Relaxed structures: Nb3Y on amorphous Al2O3

The learned potential PET-MAD made the oxide and the electrode by melting and quenching. DFT then relaxed the atoms toward forces of 0.1 eV/Å.

A periodic stack of oxide and electrode (Al58Nb42O87Y14), relaxed in r2SCAN:
201
Lattice="10.5 0 0 0 10.5 0 0 0 27.8194" pbc="T T T"
O 8.389 2.171 0.225
O 0.276 6.457 0.375
O 8.209 8.082 0.432
Al 0.98 2.815 0.479
O 5.807 6.464 0.511
Al 7.855 9.869 0.592
O 3.828 9.973 0.615
O 2.736 2.294 0.821
O 8.536 5.588 0.766
Al 4.083 1.097 1.038
O 1.261 9.295 1.127
O 10.177 3.754 1.306
Al 4.56 5.458 1.259
Al 6.864 7.509 1.414
O 0.247 1.319 1.474
O 2.921 6.071 1.537
O 6.403 9.14 1.735
Al 8.762 2.02 1.938
Al 10.032 5.465 1.852
O 8.058 0.371 2.092
O 5.269 1.226 2.361
O 7.399 3.164 2.535
O 5.319 4.687 2.622
Al 1.684 9.4 2.813
O 0.537 6.411 3.025
O 7.087 6.691 2.953
Al 6.49 10.391 2.991
Al 7.405 4.873 3.122
Al 2.286 6.463 3.134
Al 0.616 1.169 3.218
O 2.371 0.494 3.26
Al 5.901 2.543 3.416
O 9.185 4.988 3.512
O 9.53 2.025 3.612
O 0.129 9.944 3.558
O 2.529 8.13 3.714
O 3.003 5.239 4.167
O 6.806 1.238 4.34
Al 4.84 4.935 4.351
Al 6.658 7.447 4.525
O 6.187 9.212 4.462
O 4.699 3.155 4.618
Al 10.003 6.374 4.613
O 1.165 2.181 4.699
O 6.752 4.57 4.746
Al 10.234 3.41 4.759
Al 8.422 1.406 4.943
Al 2.466 0.903 5.024
O 5.174 6.567 5.04
O 8.309 7.036 5.26
Al 10.444 9.495 5.255
O 0.437 4.931 5.399
O 0.367 7.799 5.374
Al 2.328 8.277 5.601
O 4.112 0.913 5.699
O 9.02 10.437 5.717
O 8.793 2.955 5.765
Al 2.199 5.09 5.767
O 1.625 9.987 5.783
Al 5.259 9.973 5.888
O 4.026 8.739 6.229
Al 7.418 3.985 6.266
O 2.636 6.692 6.346
Al 4.424 2.662 6.355
O 2.996 3.776 6.61
Al 4.508 7.028 6.775
Al 7.993 6.969 7.034
O 6.035 3.211 7.066
O 6.431 10.281 7.198
O 6.283 7.286 7.296
O 8.058 5.2 7.39
Al 8.31 10.264 7.446
O 8.639 8.465 7.712
Y 6.205 1.661 8.829
Y 2.614 3.779 8.85
Y 5.974 5.284 8.94
Y 2.612 0.35 9.086
Y 6.374 8.702 9.2
Y 9.402 4.498 9.292
Y 9.98 8.222 9.553
Y 3.058 7.271 9.841
Y 9.547 1.163 9.909
Nb 4.115 2.154 11.243
Nb 1.311 2.393 11.289
Nb 8.37 6.375 11.329
Nb 0.768 5.742 11.433
Nb 4.293 4.729 11.452
Nb 1.385 9.86 11.588
Nb 7.078 1.227 11.874
Nb 6.85 4.004 11.909
Nb 5.7 6.97 11.883
Nb 7.832 8.994 11.902
Y 4.56 9.933 12.265
Nb 9.334 3.346 12.431
Nb 2.874 7.147 12.828
Nb 9.922 0.51 12.896
Nb 2.367 4.133 13.175
Nb 10.46 8.232 13.216
Nb 2.256 1.44 13.813
Nb 4.86 2.654 13.915
Nb 0.048 5.502 13.903
Nb 7.964 6.59 13.971
Nb 4.959 5.371 14.31
Nb 7.659 1.554 14.431
Nb 7.645 9.309 14.46
Nb 5.109 7.944 14.666
Nb 2.22 9.443 14.693
Nb 10.483 2.812 14.973
Nb 7.619 4.133 15.019
Nb 2.249 6.879 15.355
Nb 5.043 0.252 15.514
Nb 10.282 0.316 15.698
Nb 2.53 4.1 15.934
Nb 9.913 7.948 16
Nb 2.744 1.447 16.497
Nb 9.826 5.201 16.545
Nb 7.066 6.741 16.515
Nb 5.428 3.158 16.64
Nb 8.184 1.91 16.865
Nb 4.214 8.745 17.054
Nb 7.357 9.485 17.068
Nb 4.512 5.947 17.172
Nb 0.503 2.795 17.589
Y 1.212 9.732 18.005
Y 1.602 6.138 18.291
Nb 9.025 7.413 18.387
Nb 3.578 3.665 18.486
Y 5.183 0.869 18.775
Y 7.411 4.44 18.771
Al 6.047 7.76 18.974
O 1.524 5.941 20.446
O 9.273 7.321 20.57
O 3.867 3.911 20.698
O 7.512 4.212 20.847
O 6.325 7.558 20.83
O 5.545 1.536 20.873
Al 2.965 5.314 21.289
Al 0.138 6.519 21.357
Al 7.969 8.03 21.57
O 7.691 9.719 21.611
Al 6.366 0.258 21.854
Al 4.906 2.963 21.858
Al 5.062 7.868 22.048
O 3.634 6.815 22.083
Al 8.489 4.242 22.185
O 10.034 5.049 22.262
O 4.841 9.659 22.317
O 0.795 7.447 22.696
O 2.186 4.878 22.845
O 3.797 1.97 22.968
O 5.432 4.194 23.019
O 6.532 1.223 23.245
O 8.512 7.347 23.218
Al 3.969 0.211 23.424
Al 2.322 6.677 23.534
O 5.91 7.248 23.477
O 8.544 3.36 23.61
Al 0.631 4.635 23.636
O 2.228 0.441 23.978
Al 5.29 5.613 23.963
Al 2.41 2.251 24.074
Al 7.633 2.05 24.216
Al 10.092 7.364 24.175
O 0.815 2.975 24.26
O 2.676 8.309 24.454
O 3.729 6.027 24.717
O 0.784 6.061 24.676
Al 7.362 7.36 24.657
O 10.346 9.124 24.693
Al 1.537 9.594 24.865
O 9.015 1.186 25.032
O 4.75 0.203 25.06
O 7.44 9.167 25.139
O 6.457 5.827 25.372
O 3.357 2.733 25.516
Al 8.994 9.97 25.528
Al 4.88 1.864 25.571
O 6.532 2.362 25.559
Al 10.126 2.522 25.576
Al 3.734 7.498 25.646
O 8.932 7.066 25.708
Al 5.957 9.707 25.971
O 5.142 8.24 26.209
O 9.503 3.964 26.26
O 1.65 9.925 26.579
O 0.596 1.785 26.877
Al 6.012 5.301 26.961
O 2.695 7.388 27.089
O 6.733 0.204 27.243
Al 3.342 3.301 27.239
Al 6.758 2.113 27.329
O 9.367 10.068 27.285
O 4.878 2.015 27.43
Al 9.217 6.88 27.428
O 6.874 3.94 27.538
O 1.819 4.252 27.451
O 4.365 4.721 27.461
Al 8.659 3.953 27.749
Al 0.449 0.169 27.796
Al 1.9 5.973 27.797
Al 2.579 9.039 27.784

A periodic stack of oxide and electrode (Al58Nb42O87Y14), relaxed in r2SCAN:
201
Lattice="10.5 0 0 0 10.5 0 0 0 26.989" pbc="T T T"
O 9.926 0.983 0.138
O 7.227 2.583 0.249
O 6.785 7.629 0.388
O 2.358 1.696 0.555
O 2.202 9.823 0.635
Al 2.075 7.948 0.786
Al 8.259 1.271 0.891
Al 0.34 10.048 0.928
O 5.168 3.725 1.048
O 3.965 7.881 0.996
Al 6.973 4.308 1.084
O 0.236 3.179 1.37
Al 1.326 4.7 1.376
O 0.43 8.39 1.613
O 1.969 6.473 1.824
Al 2.513 0.663 2.05
O 10.259 5.399 2.056
Al 7.157 7.4 2.131
O 6.667 5.739 2.218
O 8.556 0.811 2.525
Al 4.161 3.496 2.461
O 7.894 3.7 2.486
O 0.794 0.465 2.596
Al 9.627 3.834 2.581
O 2.623 4.292 2.564
Al 0.009 7.03 2.621
Al 4.272 8.275 2.669
O 6.016 8.62 2.893
O 3.697 1.817 3.004
O 8.737 7.518 2.991
O 3.299 9.646 3.297
Al 2.521 5.815 3.508
Al 9.9 1.078 3.589
O 5.192 4.172 3.803
Al 7.045 4.741 3.803
O 3.946 6.886 3.78
O 9.986 2.834 4.025
O 1.044 6.686 4.116
O 8.838 5.276 4.475
Al 6.245 9.507 4.453
O 5.887 0.722 4.617
Al 4.233 1.458 4.638
O 6.679 6.41 4.71
Al 8.37 7.017 4.718
O 2.764 4.692 5.053
Al 3.166 9.462 5.13
O 9.563 0.373 5.242
O 7.425 3.39 5.205
Al 5.097 6.974 5.178
O 7.634 8.796 5.175
O 4.853 8.747 5.345
Al 9.218 3.772 5.394
Al 4.446 4.306 5.428
O 3.071 0.65 5.664
Al 6.53 2.005 5.746
Al 0.947 7.26 5.76
O 9.747 7.693 5.76
O 4.833 2.647 5.857
Al 9.101 9.319 5.936
O 2.068 8.551 6.072
O 4.829 5.738 6.422
O 0.048 4.117 6.469
Al 1.726 4.529 6.461
Al 9.168 1.161 7.009
O 1.553 6.192 7.012
O 7.266 1.251 7.13
Al 2.555 1.329 7.445
O 2.42 3.247 7.494
O 9.099 9.862 7.591
Y 2.68 7.556 8.36
Y 5.912 6.031 8.477
Y 0.172 3.186 8.602
Y 7.227 2.668 8.97
Y 7.278 9.74 9.148
Y 0.254 10.321 9.247
Y 3.587 3.419 9.621
Y 9.506 6.642 9.567
Y 3.625 0.16 10.317
Nb 5.157 8.018 10.7
Nb 3.619 6.151 11.145
Nb 1.261 5.038 11.229
Nb 8.764 1.315 11.301
Nb 6.094 4.681 11.288
Nb 1.402 8.019 11.267
Nb 8.995 4.108 11.396
Nb 1.188 2.402 11.524
Nb 7.478 7.025 11.855
Nb 9.081 9.072 11.852
Nb 6.121 2.03 12.156
Nb 0.876 0.143 12.34
Nb 6.288 9.87 12.335
Nb 9.818 6.237 12.946
Nb 3.222 9.006 13.02
Nb 3.914 3.882 13.071
Nb 3.313 1.369 13.345
Nb 7.431 3.962 13.614
Nb 2.107 6.29 13.699
Y 5.242 6.785 13.852
Nb 0.461 8.616 14.066
Y 8.646 0.833 14.38
Y 0.44 3.437 14.432
Nb 8.093 8.291 14.624
Nb 5.181 10.093 14.84
Nb 5.632 2.095 15.267
Nb 1.601 0.083 15.543
Nb 8.463 5.698 15.671
Nb 5.961 4.641 15.815
Nb 3.234 4.725 15.8
Nb 2.873 8.028 15.889
Nb 0.408 6.562 16.075
Nb 2.858 2.076 16.26
Nb 6.284 7.934 16.433
Nb 9.917 9.323 16.698
Nb 8.218 3.026 16.812
Nb 7.263 0.307 17.247
Nb 10.201 1.497 17.178
Nb 4.435 10.159 17.217
Nb 1.08 4.167 17.442
Nb 4.21 6.425 17.528
Nb 8.59 7.616 18.053
Y 5.126 3.046 18.328
Nb 7.134 5.556 18.273
Nb 9.653 4.818 18.668
Al 2.552 1.214 18.927
Y 1.384 8.236 18.922
Nb 5.807 8.282 18.879
O 2.031 10.172 19.71
O 7.347 0.909 19.901
O 7.804 8.55 19.943
O 4.308 1.614 19.992
Al 8.651 2.374 20.239
O 9.859 1.008 20.298
Al 8.657 10.103 20.269
O 4.78 4.095 20.443
O 5.125 9.572 20.519
O 1.867 2.029 20.581
O 9.841 3.814 20.603
Al 5.716 0.706 20.657
Al 7.602 6.883 20.768
Al 0.85 0.234 20.888
O 10.418 9.061 20.903
Al 3.539 2.899 21.021
O 5.607 7.033 21.157
Al 0.893 3.374 21.263
O 2.346 4.348 21.55
O 7.288 5.164 21.522
Al 5.523 5.277 21.464
Al 4.759 8.454 21.767
O 8.276 2.485 22.111
O 8.395 10.094 22.166
O 5.996 1.242 22.3
O 8.216 7.495 22.402
Al 9.527 8.7 22.404
Al 8.283 4.193 22.621
O 1.116 0.148 22.686
O 3.253 8.643 22.689
O 3.86 2.74 22.784
O 0.656 2.805 22.977
Al 7.731 1.015 23.093
Al 3.256 4.374 23.064
O 4.803 5.231 23.119
O 5.65 8.888 23.223
Al 1.757 9.178 23.436
O 9.65 4.93 23.501
Al 7.086 8.018 23.687
O 0.271 8.229 23.669
Al 5.109 1.855 23.787
Al 0.431 1.298 23.875
Al 0.532 4.113 24.153
O 7.383 4.24 24.18
Al 4.185 9.385 24.243
O 9.29 0.77 24.293
O 2.118 4.946 24.271
O 4.042 0.641 24.491
O 6.636 0.991 24.604
Al 5.779 5.011 24.685
O 6.595 6.681 24.746
O 8.085 8.702 24.975
O 2.502 9.415 25
O 5.127 3.302 25.125
O 1.416 1.501 25.308
Al 8.781 4.696 25.287
Al 0.172 7.704 25.424
O 10.176 3.562 25.611
O 9.444 6.463 25.674
O 5.149 8.988 25.722
Al 8.957 10.189 25.696
Al 2.661 5.596 25.872
O 4.408 6.01 25.874
Al 6.074 0.006 25.996
Al 7.799 7.021 26.047
Al 2.845 0.566 26.064
O 1.701 7.099 26.177
O 10.3 9.19 26.287
O 7.583 5.164 26.615
Al 5.488 2.577 26.719
Al 5.097 7.498 26.66
Al 0.776 2.445 26.814
O 1.964 4.333 26.8
O 4.847 0.953 26.869
O 7.607 10.433 26.878

A periodic stack of oxide and electrode (Al58Nb42O87Y14), relaxed in r2SCAN:
201
Lattice="10.5 0 0 0 10.5 0 0 0 27.7482" pbc="T T T"
O 8.255 8.276 0.253
O 6.145 0.023 0.403
O 0.628 1.015 0.544
O 8.239 2.092 0.727
O 5.619 7.406 0.664
Al 6.604 8.828 0.839
Al 6.386 5.866 0.898
Al 9.334 7.102 1.047
Al 2.288 1.176 1.261
Al 3.345 6.046 1.387
Al 9.81 1.786 1.479
O 4.86 4.959 1.491
Al 1.82 8.653 1.597
Al 7.096 0.923 1.761
O 7.883 6.32 1.941
O 2.963 2.63 1.988
O 0.355 7.636 1.958
O 5.9 2.112 2.271
Al 4.653 3.286 2.344
O 2.103 5.184 2.425
O 3.085 7.625 2.41
O 2.049 10.269 2.397
O 8.859 0.701 2.539
O 0.174 2.926 2.544
O 6.919 9.493 2.467
Al 0.958 6.332 3.156
Al 2.077 3.441 3.328
O 9.93 5.544 3.425
Al 8.227 5.919 3.602
O 3.958 3.862 3.905
Al 9.882 3.725 3.962
Al 1.828 0.096 4.142
Al 6.873 8.907 4.095
Al 9.15 0.536 4.217
Al 3.389 7.825 4.214
O 2.354 1.749 4.407
O 8.046 4.295 4.352
O 5.256 8.349 4.512
O 1.588 7.131 4.611
O 7.759 7.304 4.616
O 1.032 4.084 4.717
O 0.151 10.142 4.716
O 9.582 2.129 4.858
O 2.903 9.432 4.918
O 7.626 10.396 4.946
Al 4.272 4.703 5.384
O 3.976 6.454 5.394
O 5.219 1.584 5.692
Al 3.539 1.931 5.762
Al 7.376 4.128 6.011
Al 5.213 7.542 6.105
Al 6.733 0.989 6.224
O 5.722 4.587 6.331
Al 0.967 7.13 6.299
O 9.765 7.806 6.321
O 3.173 3.656 6.428
Al 1.415 4.118 6.432
Al 8.2 6.987 6.426
Al 10.382 9.489 6.402
Al 9.579 2.029 6.618
O 7.811 2.495 6.707
Al 2.974 9.621 6.748
O 2.758 0.831 6.921
O 8.338 5.3 6.919
O 1.426 8.76 6.986
O 6.698 7.672 7.055
O 4.43 8.755 7.146
O 9.695 0.373 7.182
O 1.229 5.677 7.199
O 0.403 2.953 7.253
O 6.868 10.459 7.598
Al 5.945 9.078 8.209
Y 4.618 4.412 8.627
Y 1.71 1.619 8.771
Y 8.364 3.893 9.132
Y 8.588 0.034 9.306
Y 1.213 5.571 9.671
Nb 1.074 8.972 9.803
Nb 3.677 7.955 10.005
Nb 5.502 1.784 10.109
Y 6.976 7.019 10.392
Nb 5.825 9.921 10.767
Nb 9.885 7.865 11.126
Nb 3.216 2.904 11.207
Nb 2.94 0.079 11.301
Nb 0.267 2.649 11.253
Nb 6.132 4.102 11.44
Nb 3.957 5.561 11.593
Nb 7.676 1.901 11.78
Nb 9.02 4.986 11.818
Nb 2.07 7.712 12.074
Nb 0.422 10.287 12.468
Nb 4.829 8.458 12.555
Nb 7.642 9.768 12.717
Nb 5.098 0.963 13.054
Nb 6.317 6.318 13.18
Nb 9.805 2.226 13.443
Y 1.128 4.926 13.543
Nb 2.146 1.878 13.636
Nb 8.696 7.268 13.599
Nb 8.026 4.326 14.075
Nb 3.007 9.639 14.246
Nb 0.695 7.93 14.341
Y 4.668 3.778 14.417
Nb 3.667 6.884 14.758
Nb 9.335 9.829 14.782
Nb 6.056 9.058 15.124
Y 7.319 1.498 15.383
Nb 1.031 0.64 15.692
Nb 6.631 6.459 15.78
Nb 4.151 0.784 15.973
Nb 10.271 3.417 16.077
Nb 9.502 6.333 16.399
Nb 1.615 5.848 16.649
Nb 2.121 3.078 16.654
Nb 1.276 8.627 16.701
Nb 7.579 4.185 16.844
Nb 4.277 8.094 17.036
Nb 4.312 5.378 17.151
Nb 8.589 8.84 17.257
Nb 4.767 2.68 17.407
Y 6.166 0.078 18.322
Y 9.688 1.062 18.27
Y 2.678 10.267 18.696
Y 7.197 6.642 18.815
Nb 0 7.743 18.921
Nb 2.584 6.91 18.98
Y 10.101 4.598 19.116
Al 6.672 3.386 19.206
Al 8.294 9.694 20.212
O 9.521 0.507 20.43
O 6.748 0.065 20.503
O 9.24 6.283 20.521
O 10.453 8.723 20.823
O 6.587 3.603 21.031
O 6.628 6.192 20.971
O 2.931 6.41 21.032
O 2.305 10.254 21.001
O 4.478 1.289 21.206
O 9.315 3.746 21.241
Al 3.069 8.359 21.202
Al 0.465 10.437 21.331
O 1.026 1.836 21.43
Al 7.932 4.93 21.355
O 4.897 8.709 21.389
Al 5.056 2.956 21.58
O 3.316 3.463 21.601
Al 2.755 1.55 21.665
Al 9.429 7.62 21.696
O 7.896 8.519 21.695
Al 5.465 10.397 21.654
Al 6.302 7.678 21.772
Al 2.679 5.041 22.109
Al 0.103 3.102 22.208
O 0.934 4.738 22.572
O 2.741 8.114 23.011
O 8.371 5.628 23.064
O 0.507 10.079 23.112
O 10.398 7.391 23.187
O 5.273 2.79 23.343
O 2.814 1.228 23.439
O 5.388 10.448 23.41
Al 10.184 5.685 23.504
O 5.864 7.328 23.477
O 3.696 5.421 23.608
O 0.111 2.447 23.868
Al 4.038 7.17 23.862
Al 1.179 8.5 23.925
Al 1.236 0.828 24.156
Al 4.437 1.417 24.199
Al 7.107 6.247 24.287
Al 4.766 4.128 24.421
O 6.119 5.026 24.932
Al 5.45 9.469 24.94
O 10.336 5.104 25.139
O 1.775 9.692 25.234
O 3.76 2.941 25.271
O 1.542 7.159 25.347
O 4.173 8.164 25.351
Al 0.066 3.241 25.486
O 8.262 6.806 25.537
O 6.948 9.147 25.636
O 4.692 0.397 25.663
O 1.132 1.546 25.861
Al 8.428 8.557 26.214
O 9.831 9.558 26.232
O 8.977 3.465 26.263
Al 2.62 8.223 26.294
Al 2.556 2.573 26.442
Al 8.866 5.329 26.419
Al 1.181 5.813 26.547
O 1.469 3.972 26.553
Al 0.778 10.35 26.731
O 5.993 2.552 26.9
Al 5.128 1.12 27.189
Al 7.53 3.149 27.262
O 7.425 4.938 27.541
O 10.094 6.086 27.522
O 3.337 1.427 27.592
O 2.573 6.53 27.581
O 1.954 9.197 27.678

A periodic stack of oxide and electrode (Al58Nb42O87Y14), relaxed in r2SCAN:
201
Lattice="10.5 0 0 0 10.5 0 0 0 27.0285" pbc="T T T"
Al 4.382 5.479 0.324
Al 7.248 7.256 0.331
O 7.758 0.782 0.464
O 5.474 6.791 0.547
O 4.715 3.693 0.715
O 2.694 5.808 0.907
O 4.12 0.952 1.007
O 3.3 8.674 1.036
O 6.528 8.988 1.073
Al 2.515 10.361 1.094
Al 1.695 7.694 1.169
Al 0.384 2.317 1.302
Al 6.401 3.497 1.394
O 0.207 6.416 1.399
O 1.347 3.791 1.586
Al 4.932 8.304 1.655
O 0.999 9.332 1.656
O 1.749 1.337 1.883
O 8.143 7.291 1.911
Al 8.064 1.093 2.221
O 6.463 1.939 2.346
O 9.53 2.134 2.406
O 6.567 4.805 2.433
O 8.664 9.948 2.427
Al 4.96 1.02 2.531
Al 1.615 5.429 2.518
Al 7.451 8.699 2.68
Al 9.432 6.439 2.849
Al 2.409 2.746 2.949
Al 10.292 9.449 2.941
O 5.007 9.814 2.863
O 2.121 7.171 3.046
O 5.558 7.473 3.204
O 2.95 4.447 3.357
O 3.904 1.941 3.586
O 0.137 5.285 3.651
Al 6.39 5.921 3.706
O 9.896 7.939 3.732
Al 10.046 1.753 4.108
O 1.14 2.549 4.169
O 10.445 0.02 4.297
O 8.055 6.254 4.291
O 8.22 1.276 4.396
Al 5.41 9.09 4.444
O 7.25 8.828 4.5
Al 2.42 7.588 4.747
Al 3.609 4.752 4.973
O 5.375 5.176 5.053
O 5.407 0.281 5.223
Al 8.8 7.669 5.16
O 3.861 8.59 5.21
Al 4.226 1.769 5.362
Al 0.526 5.4 5.354
O 2.312 5.938 5.457
Al 6.873 1.232 5.564
Al 9.274 0.097 5.801
O 2.711 0.878 5.915
Al 1.581 2.358 5.909
O 5.801 2.599 5.864
O 3.229 3.278 5.9
O 10.234 1.672 6.039
O 1.534 8.567 6.005
O 10.07 6.619 6.163
O 0.586 3.952 6.369
Al 6.374 4.23 6.443
O 9.319 8.931 6.355
Al 2.884 9.678 6.365
O 8.152 3.882 6.677
O 7.868 0.62 6.856
Al 9.615 2.966 7.16
Al 0.207 8.038 7.189
O 3.537 9.67 7.964
Y 1.34 4.677 8.418
Y 4.793 8.163 8.882
Y 4.739 3.458 9.043
Y 8.042 4.588 8.986
Y 7.764 0.646 9.063
Nb 2.719 0.13 9.686
Nb 0.051 2.11 9.741
Nb 1.201 7.376 10.077
Nb 0.344 9.837 10.234
Nb 3.225 5.741 10.33
Y 8.556 7.73 10.472
Nb 2.308 2.905 11.043
Nb 6.96 2.812 11.104
Nb 4.742 1.018 11.222
Nb 0.266 5.074 11.331
Nb 5.476 6.319 11.33
Nb 6.291 9.271 11.394
Nb 3.279 8.712 11.774
Nb 9.77 2.666 12.09
Nb 8.881 0.038 12.227
Nb 4.586 3.92 12.432
Nb 1.424 0.479 12.611
Nb 0.478 8.062 12.665
Nb 2.622 6.15 12.832
Y 7.592 4.837 13.19
Nb 6.848 1.74 13.414
Nb 5.458 9.754 13.722
Nb 3.716 1.282 13.784
Nb 1.899 3.316 13.804
Nb 10.423 5.036 14.041
Nb 5.067 6.803 13.97
Y 8.083 7.95 13.992
Nb 9.745 2.002 14.56
Nb 2.86 8.727 14.772
Nb 10.494 9.733 14.875
Nb 5.35 3.623 15.121
Nb 2.936 5.201 15.495
Nb 0.742 6.96 15.575
Nb 7.785 0.388 15.71
Nb 1.869 0.733 15.698
Nb 5.179 1.133 16.235
Nb 7.829 3.384 16.171
Nb 6.473 6.142 16.201
Nb 0.232 3.886 16.401
Nb 5.813 8.864 16.411
Nb 2.823 2.74 16.854
Nb 8.709 8.578 16.892
Nb 3.735 7.194 17.027
Nb 9.016 5.974 17.331
Nb 1 8.549 17.44
Y 10.275 1.026 17.764
Y 5.203 3.896 18.247
Y 3.432 10.074 18.409
Y 1.549 5.509 18.595
Y 7.227 0.115 18.926
Y 6.415 7.234 19.141
Al 2.654 2.376 19.609
O 8.619 6.345 19.586
Al 9.389 8.086 19.562
O 10.043 0.809 20.031
O 2.452 0.647 20.147
Al 0.902 10.215 20.432
O 7.448 1.815 20.468
O 7.959 8.883 20.473
O 4.894 3.445 20.579
O 0.4 8.448 20.594
Al 8.966 5.096 20.798
O 0.583 5.784 20.802
Al 9.117 1.884 21.023
O 9.871 3.49 21.045
O 2.355 3.453 21.096
O 5.51 7.946 21.078
Al 6.41 2.962 21.31
O 7.36 4.421 21.399
Al 0.9 4.239 21.627
Al 1.517 7.302 21.571
Al 3.861 4.442 21.715
O 2.934 6.038 21.762
O 2.942 8.488 21.758
Al 6.945 8.592 21.877
O 1.069 0.009 22.25
Al 4.289 7.219 22.178
O 5.259 5.575 22.342
O 8.867 5.971 22.315
O 8.969 1.128 22.669
Al 2.694 9.929 22.71
Al 7.08 5.676 22.787
O 6.196 2.13 22.904
O 6.59 9.812 23.078
O 7.125 7.431 23.177
O 3.736 0.685 23.328
O 0.575 4.646 23.304
O 0.751 7.53 23.318
Al 7.337 0.843 23.444
O 3.994 3.787 23.414
Al 10.126 6.194 23.447
Al 10.495 0.673 23.458
Al 4.586 2.178 23.718
O 4.694 7.264 24.019
Al 4.755 5.363 24.248
O 0.713 2.099 24.278
O 2.694 9.194 24.339
O 6.589 5.063 24.498
Al 6.161 8.332 24.46
Al 0.05 3.723 24.716
Al 1.121 8.571 24.836
O 9.354 5.944 24.935
O 0.236 10.168 24.878
O 8.871 3.304 25.013
O 7.662 0.745 25.138
Al 3.82 10.406 25.134
O 4.641 1.673 25.399
O 5.348 9.626 25.541
Al 7.938 4.723 25.659
O 3.776 5.111 25.748
Al 1.086 1.205 25.795
O 7.391 8.302 25.853
O 0.574 4.702 26.136
O 2.413 0.176 26.341
Al 8.357 1.983 26.263
O 0.874 7.614 26.321
O 2.325 2.72 26.432
Al 6.938 10.001 26.475
Al 10.13 6.237 26.597
O 10.219 1.8 26.795
Al 3.977 2.278 26.871
O 7.378 3.384 26.943
Al 2.1 4.418 26.869
O 8.317 5.862 26.994
